Relaxed structures: GaAs0.25Sb0.75/In0.5Al0.5As on InP(001)

Each layer is strained to the substrate's lattice, and an alloy is one quasirandom cell.

A superlattice of the two layers (Al12As30Ga24In12Sb18), relaxed in r2SCAN:
96
Lattice="8.3226 0 0 0 8.3226 0 0 0 35.8419" pbc="T T T"
Ga 8.312 4.188 0.676
Ga 4.088 0.008 0.814
Ga 4.17 4.159 0.761
Ga 0.065 8.303 0.764
As 2.054 0.001 2.247
Sb 6.262 0.011 2.297
Sb 6.273 4.147 2.296
Sb 2.048 4.178 2.264
Ga 1.992 1.996 3.746
Ga 2.072 6.351 3.729
Ga 6.245 6.242 3.827
Ga 6.352 2.077 3.878
As 0.038 2.062 5.291
Sb 4.142 2.068 5.281
Sb 4.136 6.262 5.347
Sb 0.022 6.259 5.35
Ga 0.006 0.122 6.805
Ga 0.021 4.039 6.785
Ga 4.16 0.038 6.892
Ga 4.142 4.132 6.868
Sb 2.061 0.061 8.414
Sb 6.265 0.064 8.409
Sb 2.061 4.102 8.419
Sb 6.261 4.108 8.41
Ga 2.063 6.245 9.88
Ga 6.262 6.262 9.902
Ga 2.078 2.078 10.076
Ga 6.244 2.067 10.09
As 0.015 2.065 11.465
As 4.144 2.055 11.453
Sb 0.018 6.263 11.468
Sb 4.146 6.27 11.453
Ga 4.156 4.045 12.868
Ga 0.004 4.061 12.885
Ga 0.085 0.108 12.97
Ga 4.07 0.122 12.991
Sb 2.085 4.118 14.441
Sb 6.237 4.101 14.435
As 2.062 0.094 14.462
Sb 6.254 0.071 14.467
Ga 2.092 6.354 15.824
Ga 6.215 6.238 15.916
Ga 2.02 2.024 16.039
Ga 6.328 2.097 16.104
Sb 0.018 6.18 17.398
As 0.016 2.143 17.507
Sb 4.13 6.269 17.477
Sb 4.167 2.055 17.579
Al 0.008 4.092 19.005
In 8.299 0.044 19.078
Al 4.151 4.188 19.095
Al 4.18 8.291 19.16
As 2.058 4.148 20.392
As 6.261 4.245 20.423
As 2.168 0.003 20.53
As 6.151 8.233 20.607
In 2.122 2.118 22.048
In 6.207 2.129 22.02
In 2.09 6.196 22.03
Al 6.231 6.188 21.975
As 8.199 6.226 23.428
As 8.318 2.077 23.546
As 4.285 6.111 23.496
As 4.172 2.183 23.659
Al 4.198 4.196 25.042
In 4.202 8.264 25.034
In 8.282 4.188 25.064
In 8.277 8.277 25.055
As 2.193 4.274 26.456
As 6.121 4.161 26.574
As 2.084 8.211 26.572
As 6.233 8.318 26.69
In 2.124 2.118 27.974
Al 6.205 2.114 27.976
Al 2.117 6.202 27.966
Al 6.207 6.205 27.969
As 8.319 6.11 29.255
As 8.212 2.197 29.376
As 4.168 6.231 29.383
As 4.281 2.084 29.501
In 8.281 8.276 30.748
Al 4.203 4.194 30.809
Al 8.276 4.197 30.799
Al 4.197 8.284 30.788
As 2.078 4.169 32.068
As 2.172 8.316 32.141
As 6.239 4.279 32.246
As 6.144 8.199 32.278
In 2.095 2.102 33.666
In 6.226 2.073 33.714
In 2.111 6.222 33.691
Al 6.216 6.247 33.759
As 0.021 2.064 35.246
As 8.254 6.266 35.163
As 4.138 2.077 35.286
As 4.234 6.247 35.251
